Relaxed structures from a DFT study of Y on Ir's site at the 1/2⟨110⟩ 60° dislocation in Ir (Fm-3m)

They can include metastable forms and reference structures, such as a clean host or a free molecule. Learned potentials proposed many of the starting structures, and made any amorphous part.

The defect in the dipole's cell (Ir629Y), relaxed in PBEsol with the first 423 atoms held:
630
Lattice="41.2196 0 -0.6772 1.2199 26.5685 0.7014 0 0 8.1259" pbc="T T T"
Ir 24.336 1.26 -0.314
Ir 35.643 3.057 -0.193
Ir 30.854 3.17 -0.224
Ir 26.027 3.374 -0.24
Ir 32.51 5.323 -0.163
Ir 27.737 5.492 -0.171
Ir 22.82 5.698 -0.175
Ir 40.429 3.069 -0.131
Ir 37.247 5.254 -0.142
Ir 34.148 7.5 -0.118
Ir 38.822 7.468 -0.115
Ir 29.502 7.641 -0.119
Ir 24.94 7.872 -0.109
Ir 20.484 8.04 -0.073
Ir 26.536 10.019 -0.053
Ir 16.011 7.983 0.024
Ir 21.998 10.23 -0.01
Ir 23.564 12.403 0.025
Ir 17.475 10.246 0.074
Ir 19.005 12.484 0.07
Ir 15.953 14.682 0.139
Ir 20.551 14.695 0.09
Ir 22.118 16.889 0.12
Ir 12.946 10.178 0.213
Ir 14.444 12.432 0.158
Ir 11.351 14.57 0.23
Ir 23.715 19.074 0.159
Ir 11.497 7.925 0.259
Ir 9.859 12.287 0.304
Ir 23.893 25.694 0.313
Ir 8.376 9.992 0.387
Ir 5.27 12.09 0.448
Ir 6.76 14.384 0.36
Ir 2.274 7.549 0.544
Ir 6.922 7.704 0.468
Ir 3.773 9.811 0.503
Ir 2.463 0.949 0.604
Ir 3.997 3.19 0.607
Ir 0.762 5.301 0.563
Ir 5.506 5.436 0.586
Ir 7.292 1.122 0.678
Ir 8.803 3.365 0.669
Ir 10.305 5.602 0.677
Ir 12.145 1.304 0.775
Ir 17.028 1.386 0.948
Ir 13.699 3.519 0.879
Ir 21.9 1.357 1.022
Ir 18.641 3.585 1.041
Ir 26.766 1.15 1.052
Ir 33.252 3.097 1.143
Ir 28.447 3.265 1.122
Ir 23.597 3.489 1.104
Ir 15.245 5.711 1.092
Ir 38.034 3.048 1.187
Ir 34.88 5.274 1.2
Ir 39.614 5.263 1.228
Ir 30.131 5.398 1.186
Ir 25.317 5.599 1.183
Ir 20.22 5.746 1.175
Ir 36.484 7.469 1.239
Ir 41.159 7.496 1.235
Ir 31.819 7.558 1.235
Ir 27.206 7.746 1.238
Ir 18.258 8.008 1.315
Ir 22.705 7.995 1.259
Ir 28.818 9.905 1.289
Ir 24.265 10.141 1.319
Ir 19.733 10.259 1.379
Ir 25.842 12.299 1.363
Ir 21.284 12.469 1.398
Ir 22.851 14.649 1.43
Ir 5.482 23.209 1.39
Ir 6.988 25.452 1.382
Ir 13.752 7.978 1.495
Ir 15.216 10.219 1.49
Ir 16.726 12.467 1.462
Ir 13.652 14.636 1.533
Ir 18.251 14.704 1.465
Ir 15.171 16.891 1.512
Ir 19.802 16.921 1.481
Ir 12.038 19.034 1.535
Ir 16.707 19.131 1.51
Ir 21.382 19.122 1.511
Ir 8.789 21.141 1.481
Ir 13.537 21.285 1.504
Ir 18.272 21.353 1.531
Ir 10.291 23.387 1.456
Ir 15.081 23.522 1.514
Ir 11.82 25.629 1.454
Ir 12.154 12.372 1.579
Ir 9.054 14.484 1.645
Ir 10.546 16.768 1.584
Ir 7.398 18.868 1.626
Ir 23.007 21.306 1.554
Ir 24.653 23.467 1.613
Ir 19.867 23.557 1.579
Ir 16.652 25.742 1.564
Ir 21.483 25.749 1.647
Ir 9.222 7.81 1.74
Ir 10.664 10.097 1.656
Ir 7.565 12.187 1.735
Ir 5.95 16.577 1.71
Ir 26.309 25.604 1.682
Ir 6.079 9.893 1.807
Ir 4.466 14.286 1.794
Ir 0.049 0.886 1.904
Ir 1.602 3.119 1.934
Ir 3.131 5.362 1.928
Ir 4.603 7.618 1.871
Ir 1.461 9.747 1.895
Ir 2.972 12.011 1.86
Ir 4.875 1.031 1.997
Ir 6.399 3.274 1.99
Ir 7.892 5.521 1.958
Ir 9.719 1.218 2.072
Ir 11.224 3.461 2.081
Ir 14.583 1.353 2.225
Ir 19.468 1.397 2.347
Ir 16.165 3.555 2.34
Ir 12.782 5.647 2.277
Ir 24.336 1.26 2.395
Ir 21.138 3.581 2.435
Ir 35.643 3.057 2.515
Ir 30.854 3.17 2.485
Ir 26.027 3.374 2.469
Ir 32.51 5.323 2.546
Ir 27.737 5.492 2.538
Ir 17.706 5.741 2.507
Ir 22.82 5.698 2.534
Ir 40.429 3.069 2.577
Ir 37.247 5.254 2.567
Ir 34.148 7.5 2.59
Ir 38.822 7.468 2.594
Ir 29.502 7.641 2.589
Ir 24.94 7.872 2.6
Ir 20.484 8.04 2.636
Ir 16.011 7.983 2.732
Ir 26.536 10.019 2.656
Ir 21.998 10.23 2.698
Ir 23.564 12.403 2.733
Ir 4.559 25.355 2.693
Ir 17.475 10.246 2.783
Ir 19.005 12.484 2.778
Ir 15.953 14.682 2.848
Ir 20.551 14.695 2.799
Ir 17.486 16.921 2.847
Ir 22.118 16.889 2.828
Ir 6.395 21.055 2.807
Ir 11.166 21.22 2.848
Ir 7.888 23.301 2.78
Ir 12.688 23.464 2.837
Ir 9.407 25.544 2.772
Ir 12.946 10.178 2.922
Ir 14.444 12.432 2.867
Ir 11.351 14.57 2.938
Ir 12.857 16.839 2.896
Ir 9.711 18.96 2.923
Ir 14.371 19.093 2.871
Ir 19.045 19.142 2.863
Ir 23.715 19.074 2.867
Ir 15.905 21.333 2.87
Ir 20.639 21.343 2.898
Ir 17.475 23.554 2.904
Ir 14.233 25.7 2.857
Ir 11.497 7.925 2.968
Ir 9.859 12.287 3.013
Ir 8.244 16.68 2.993
Ir 22.258 23.529 2.953
Ir 23.893 25.694 3.022
Ir 19.07 25.762 2.969
Ir 8.376 9.992 3.096
Ir 6.76 14.384 3.069
Ir 5.106 18.754 3.079
Ir 6.922 7.704 3.177
Ir 3.773 9.811 3.212
Ir 5.27 12.09 3.156
Ir 2.463 0.949 3.312
Ir 3.997 3.19 3.316
Ir 0.762 5.301 3.272
Ir 5.506 5.436 3.295
Ir 2.274 7.549 3.253
Ir 7.292 1.122 3.386
Ir 8.803 3.365 3.377
Ir 10.305 5.602 3.386
Ir 12.145 1.304 3.484
Ir 13.699 3.519 3.587
Ir 17.028 1.386 3.657
Ir 21.9 1.357 3.731
Ir 18.641 3.585 3.749
Ir 26.766 1.15 3.761
Ir 28.447 3.265 3.831
Ir 23.597 3.489 3.813
Ir 15.245 5.711 3.801
Ir 38.034 3.048 3.895
Ir 33.252 3.097 3.852
Ir 34.88 5.274 3.908
Ir 39.614 5.263 3.937
Ir 30.131 5.398 3.894
Ir 25.317 5.599 3.892
Ir 20.22 5.746 3.883
Ir 36.484 7.469 3.947
Ir 41.159 7.496 3.944
Ir 31.819 7.558 3.943
Ir 27.206 7.746 3.947
Ir 18.258 8.008 4.023
Ir 22.705 7.995 3.968
Ir 28.818 9.905 3.998
Ir 24.265 10.141 4.028
Ir 19.733 10.259 4.088
Ir 25.842 12.299 4.071
Ir 21.284 12.469 4.106
Ir 22.851 14.649 4.139
Ir 5.482 23.209 4.098
Ir 6.988 25.452 4.091
Ir 13.752 7.978 4.203
Ir 15.216 10.219 4.199
Ir 16.726 12.467 4.17
Ir 13.652 14.636 4.241
Ir 18.251 14.704 4.174
Ir 15.171 16.891 4.221
Ir 19.802 16.921 4.19
Ir 12.038 19.034 4.244
Ir 16.707 19.132 4.218
Ir 21.382 19.122 4.219
Ir 8.789 21.141 4.19
Ir 13.537 21.285 4.213
Ir 18.272 21.353 4.239
Ir 10.291 23.387 4.164
Ir 15.081 23.522 4.222
Ir 11.82 25.629 4.163
Ir 12.154 12.372 4.288
Ir 10.546 16.768 4.292
Ir 7.398 18.868 4.335
Ir 23.007 21.306 4.263
Ir 24.653 23.467 4.322
Ir 19.867 23.557 4.287
Ir 16.652 25.742 4.273
Ir 9.222 7.81 4.449
Ir 10.664 10.097 4.365
Ir 7.565 12.187 4.444
Ir 9.054 14.484 4.353
Ir 5.95 16.577 4.419
Ir 26.309 25.604 4.39
Ir 21.483 25.749 4.355
Ir 6.079 9.893 4.516
Ir 4.466 14.286 4.503
Ir 0.049 0.886 4.613
Ir 1.602 3.119 4.642
Ir 3.131 5.362 4.637
Ir 4.603 7.618 4.579
Ir 1.461 9.747 4.604
Ir 2.972 12.011 4.569
Ir 4.875 1.031 4.705
Ir 6.399 3.274 4.699
Ir 7.892 5.521 4.667
Ir 9.719 1.218 4.78
Ir 11.224 3.461 4.79
Ir 14.583 1.353 4.933
Ir 16.165 3.555 5.048
Ir 12.782 5.647 4.985
Ir 24.336 1.26 5.103
Ir 19.468 1.397 5.056
Ir 21.138 3.581 5.144
Ir 35.643 3.057 5.224
Ir 30.854 3.17 5.194
Ir 26.027 3.374 5.178
Ir 27.737 5.492 5.246
Ir 17.706 5.741 5.216
Ir 22.82 5.698 5.243
Ir 40.429 3.069 5.286
Ir 32.51 5.323 5.254
Ir 37.247 5.254 5.275
Ir 34.148 7.5 5.299
Ir 38.822 7.468 5.302
Ir 29.502 7.641 5.298
Ir 24.94 7.872 5.308
Ir 20.484 8.04 5.344
Ir 16.011 7.983 5.441
Ir 26.536 10.019 5.365
Ir 21.998 10.23 5.407
Ir 23.564 12.403 5.442
Ir 4.559 25.355 5.402
Ir 17.475 10.246 5.492
Ir 19.005 12.484 5.487
Ir 20.551 14.695 5.508
Ir 22.118 16.889 5.537
Ir 6.395 21.055 5.516
Ir 7.888 23.301 5.489
Ir 12.688 23.464 5.546
Ir 9.407 25.544 5.481
Ir 12.946 10.178 5.63
Ir 14.444 12.432 5.576
Ir 11.351 14.57 5.647
Ir 15.953 14.682 5.556
Ir 12.857 16.839 5.605
Ir 17.486 16.921 5.556
Ir 9.711 18.96 5.631
Ir 14.371 19.093 5.58
Ir 19.045 19.142 5.572
Ir 23.715 19.074 5.576
Ir 11.166 21.22 5.557
Ir 15.905 21.333 5.579
Ir 20.639 21.343 5.607
Ir 17.475 23.554 5.613
Ir 14.233 25.7 5.565
Ir 11.497 7.925 5.676
Ir 9.859 12.287 5.722
Ir 8.244 16.68 5.702
Ir 22.258 23.529 5.662
Ir 23.893 25.694 5.73
Ir 19.07 25.762 5.678
Ir 8.376 9.992 5.804
Ir 6.76 14.384 5.778
Ir 5.106 18.754 5.788
Ir 6.922 7.704 5.885
Ir 3.773 9.811 5.921
Ir 5.27 12.09 5.865
Ir 2.463 0.949 6.021
Ir 3.997 3.19 6.024
Ir 0.762 5.301 5.981
Ir 5.506 5.436 6.003
Ir 2.274 7.549 5.961
Ir 7.292 1.122 6.095
Ir 8.803 3.365 6.086
Ir 10.305 5.602 6.094
Ir 12.145 1.304 6.192
Ir 13.699 3.519 6.296
Ir 17.028 1.386 6.366
Ir 21.9 1.357 6.439
Ir 26.766 1.15 6.47
Ir 28.447 3.265 6.539
Ir 23.597 3.489 6.521
Ir 18.641 3.585 6.458
Ir 15.245 5.711 6.509
Ir 38.034 3.048 6.604
Ir 33.252 3.097 6.561
Ir 34.88 5.274 6.617
Ir 39.614 5.263 6.645
Ir 30.131 5.398 6.603
Ir 25.317 5.599 6.6
Ir 20.22 5.746 6.592
Ir 36.484 7.469 6.656
Ir 41.159 7.496 6.652
Ir 31.819 7.558 6.652
Ir 27.206 7.746 6.655
Ir 18.258 8.008 6.732
Ir 22.705 7.995 6.677
Ir 28.818 9.905 6.707
Ir 24.265 10.141 6.737
Ir 19.733 10.259 6.796
Ir 25.842 12.299 6.78
Ir 21.284 12.469 6.815
Ir 22.851 14.649 6.848
Ir 5.482 23.209 6.807
Ir 6.988 25.452 6.799
Ir 13.752 7.978 6.912
Ir 15.216 10.219 6.908
Ir 16.726 12.467 6.879
Ir 18.251 14.704 6.882
Ir 15.171 16.891 6.929
Ir 19.802 16.921 6.899
Ir 16.707 19.132 6.927
Ir 21.382 19.122 6.928
Ir 8.789 21.141 6.899
Ir 13.537 21.285 6.922
Ir 18.272 21.353 6.948
Ir 10.291 23.387 6.873
Ir 15.081 23.522 6.931
Ir 11.82 25.629 6.871
Ir 12.154 12.372 6.997
Ir 13.652 14.636 6.95
Ir 10.546 16.768 7.001
Ir 7.398 18.868 7.043
Ir 12.038 19.034 6.952
Ir 23.007 21.306 6.971
Ir 24.653 23.467 7.03
Ir 19.867 23.557 6.996
Ir 16.652 25.742 6.982
Ir 10.664 10.097 7.074
Ir 9.054 14.484 7.062
Ir 5.95 16.577 7.128
Ir 26.309 25.604 7.099
Ir 21.483 25.749 7.064
Ir 9.222 7.81 7.158
Ir 6.079 9.893 7.224
Ir 7.565 12.187 7.153
Ir 4.466 14.286 7.211
Ir 0.049 0.886 7.322
Ir 3.131 5.362 7.346
Ir 4.603 7.618 7.288
Ir 1.461 9.747 7.313
Ir 2.972 12.011 7.277
Ir 4.875 1.031 7.414
Ir 1.602 3.119 7.351
Ir 6.399 3.274 7.407
Ir 7.892 5.521 7.376
Ir 9.719 1.218 7.489
Ir 11.224 3.461 7.498
Ir 14.583 1.353 7.642
Ir 12.782 5.647 7.694
Ir 19.468 1.397 7.765
Ir 16.165 3.555 7.757
Ir 21.138 3.581 7.852
Ir 17.706 5.741 7.925
Ir 4.559 25.355 8.11
Ir 6.395 21.055 8.225
Ir 7.888 23.301 8.198
Ir 9.407 25.544 8.19
Ir 12.857 16.839 8.313
Ir 17.486 16.921 8.265
Ir 9.711 18.96 8.34
Ir 14.371 19.093 8.289
Ir 19.045 19.142 8.28
Ir 11.166 21.22 8.266
Ir 15.905 21.333 8.287
Ir 20.639 21.343 8.316
Ir 12.688 23.464 8.254
Ir 17.475 23.554 8.321
Ir 14.233 25.7 8.274
Ir 8.244 16.68 8.411
Ir 22.258 23.529 8.371
Ir 19.07 25.762 8.387
Ir 5.106 18.754 8.497
Ir 34.022 0.878 -0.26
Ir 29.189 1.041 -0.292
Ir 38.859 0.863 -0.189
Ir 35.734 9.693 -0.085
Ir 40.366 9.699 -0.111
Ir 31.113 9.806 -0.073
Ir 37.292 11.898 -0.063
Ir 38.823 14.129 -0.054
Ir 40.341 16.375 -0.072
Ir 41.813 18.624 -0.056
Ir 32.693 11.975 -0.035
Ir 28.115 12.176 -0.008
Ir 34.265 14.159 -0.002
Ir 29.699 14.338 0.033
Ir 35.822 16.35 0.02
Ir 37.363 18.536 0.041
Ir 25.143 14.568 0.063
Ir 31.272 16.484 0.079
Ir 26.721 16.736 0.107
Ir 32.805 18.603 0.082
Ir 35.302 21.039 0.114
Ir 28.324 18.899 0.162
Ir 30.187 21.04 0.211
Ir 25.382 21.24 0.206
Ir 40.247 20.88 0.262
Ir 31.9 23.15 0.296
Ir 27.056 23.378 0.269
Ir 28.732 25.495 0.34
Ir 3.665 16.476 0.446
Ir 36.923 23.068 0.364
Ir 38.488 25.236 0.431
Ir 33.591 25.299 0.371
Ir 2.173 14.209 0.516
Ir 41.782 23.074 0.465
Ir 0.671 11.949 0.553
Ir 31.606 0.948 1.074
Ir 36.439 0.853 1.121
Ir 33.421 9.735 1.275
Ir 38.051 9.679 1.259
Ir 34.991 11.929 1.308
Ir 39.591 11.911 1.264
Ir 30.4 12.071 1.333
Ir 36.545 14.125 1.332
Ir 41.104 14.156 1.254
Ir 38.072 16.358 1.344
Ir 3.974 20.984 1.343
Ir 2.135 25.278 1.272
Ir 31.972 14.204 1.373
Ir 27.426 14.462 1.405
Ir 33.539 16.367 1.407
Ir 29.006 16.623 1.449
Ir 39.551 18.634 1.4
Ir 24.424 16.827 1.468
Ir 30.611 18.775 1.504
Y 35.063 18.78 1.476
Ir 26.03 18.999 1.513
Ir 37.71 20.84 1.582
Ir 32.692 20.908 1.564
Ir 27.768 21.15 1.565
Ir 29.47 23.267 1.632
Ir 39.329 23.038 1.74
Ir 34.351 23.064 1.65
Ir 36.037 25.231 1.749
Ir 31.158 25.385 1.704
Ir 40.915 25.243 1.847
Ir 1.387 16.407 1.885
Ir 2.84 18.653 1.852
Ir 34.022 0.879 2.449
Ir 29.189 1.041 2.416
Ir 1.475 20.935 2.425
Ir 38.859 0.863 2.521
Ir 35.734 9.693 2.622
Ir 40.367 9.699 2.597
Ir 31.112 9.805 2.636
Ir 37.293 11.895 2.641
Ir 40.341 16.374 2.634
Ir 41.815 18.618 2.642
Ir 32.692 11.972 2.678
Ir 28.115 12.176 2.701
Ir 38.823 14.125 2.657
Ir 34.264 14.159 2.712
Ir 29.701 14.34 2.744
Ir 35.818 16.342 2.739
Ir 3.046 23.114 2.666
Ir 25.143 14.568 2.772
Ir 31.275 16.49 2.785
Ir 26.721 16.736 2.815
Ir 37.355 18.538 2.824
Ir 32.795 18.621 2.907
Ir 28.326 18.897 2.862
Ir 30.19 21.04 2.92
Ir 25.381 21.24 2.915
Ir 40.251 20.88 2.984
Ir 35.291 21.024 3.048
Ir 31.903 23.153 2.991
Ir 27.055 23.378 2.978
Ir 28.732 25.495 3.047
Ir 36.913 23.06 3.061
Ir 38.488 25.237 3.142
Ir 33.593 25.3 3.068
Ir 2.173 14.209 3.225
Ir 3.665 16.475 3.154
Ir 41.784 23.073 3.176
Ir 0.672 11.949 3.26
Ir 36.437 0.852 3.831
Ir 31.603 0.954 3.782
Ir 33.42 9.733 3.984
Ir 38.05 9.682 3.969
Ir 34.99 11.915 4.015
Ir 39.593 11.905 3.971
Ir 30.4 12.069 4.043
Ir 36.548 14.104 4.047
Ir 41.105 14.156 3.961
Ir 2.135 25.278 3.981
Ir 31.984 14.234 4.081
Ir 27.426 14.461 4.113
Ir 38.085 16.334 4.057
Ir 33.561 16.415 4.109
Ir 39.579 18.611 4.107
Ir 3.976 20.985 4.052
Ir 29.003 16.62 4.158
Ir 24.424 16.827 4.177
Ir 35.079 18.602 4.215
Ir 30.57 18.775 4.231
Ir 26.03 18.999 4.223
Ir 32.681 20.947 4.266
Ir 37.779 20.857 4.284
Ir 27.772 21.15 4.271
Ir 29.475 23.27 4.34
Ir 34.312 23.111 4.382
Ir 31.159 25.387 4.411
Ir 39.32 23.046 4.451
Ir 36.035 25.23 4.457
Ir 1.389 16.407 4.594
Ir 2.843 18.652 4.559
Ir 40.913 25.242 4.556
Ir 29.188 1.039 5.125
Ir 1.494 20.937 5.134
Ir 34.02 0.882 5.158
Ir 38.85 0.856 5.228
Ir 35.734 9.688 5.332
Ir 40.367 9.7 5.306
Ir 31.113 9.806 5.344
Ir 40.349 16.363 5.343
Ir 37.29 11.905 5.351
Ir 32.693 11.981 5.384
Ir 28.116 12.179 5.409
Ir 38.832 14.115 5.364
Ir 34.263 14.155 5.419
Ir 35.82 16.348 5.443
Ir 41.805 18.628 5.362
Ir 3.053 23.118 5.374
Ir 29.706 14.344 5.452
Ir 25.142 14.568 5.481
Ir 31.282 16.501 5.495
Ir 26.718 16.738 5.524
Ir 37.318 18.581 5.505
Ir 32.842 18.656 5.556
Ir 28.33 18.899 5.576
Ir 35.152 20.896 5.642
Ir 30.184 21.046 5.629
Ir 25.384 21.241 5.624
Ir 40.243 20.89 5.685
Ir 31.887 23.159 5.705
Ir 27.057 23.379 5.686
Ir 36.827 23.029 5.766
Ir 38.464 25.218 5.848
Ir 33.587 25.307 5.779
Ir 28.731 25.496 5.756
Ir 2.173 14.209 5.933
Ir 3.665 16.475 5.863
Ir 41.791 23.073 5.884
Ir 0.671 11.951 5.97
Ir 36.436 0.852 6.539
Ir 31.604 0.953 6.493
Ir 33.42 9.733 6.692
Ir 38.05 9.682 6.675
Ir 34.99 11.917 6.726
Ir 39.592 11.905 6.683
Ir 30.399 12.068 6.75
Ir 36.549 14.104 6.739
Ir 41.105 14.155 6.675
Ir 38.086 16.34 6.746
Ir 2.136 25.279 6.689
Ir 31.983 14.234 6.792
Ir 27.425 14.46 6.821
Ir 33.556 16.414 6.838
Ir 39.58 18.61 6.786
Ir 3.967 20.986 6.758
Ir 29.001 16.618 6.866
Ir 24.424 16.827 6.886
Ir 35.085 18.569 6.854
Ir 30.572 18.771 6.914
Ir 26.029 18.998 6.93
Ir 32.669 20.943 6.995
Ir 37.776 20.864 7.013
Ir 27.771 21.151 6.984
Ir 29.474 23.27 7.049
Ir 34.288 23.12 7.064
Ir 31.158 25.386 7.123
Ir 39.336 23.046 7.156
Ir 36.028 25.225 7.167
Ir 1.389 16.408 7.304
Ir 2.845 18.65 7.264
Ir 40.917 25.245 7.263
Ir 1.491 20.937 7.847
Ir 3.052 23.117 8.084
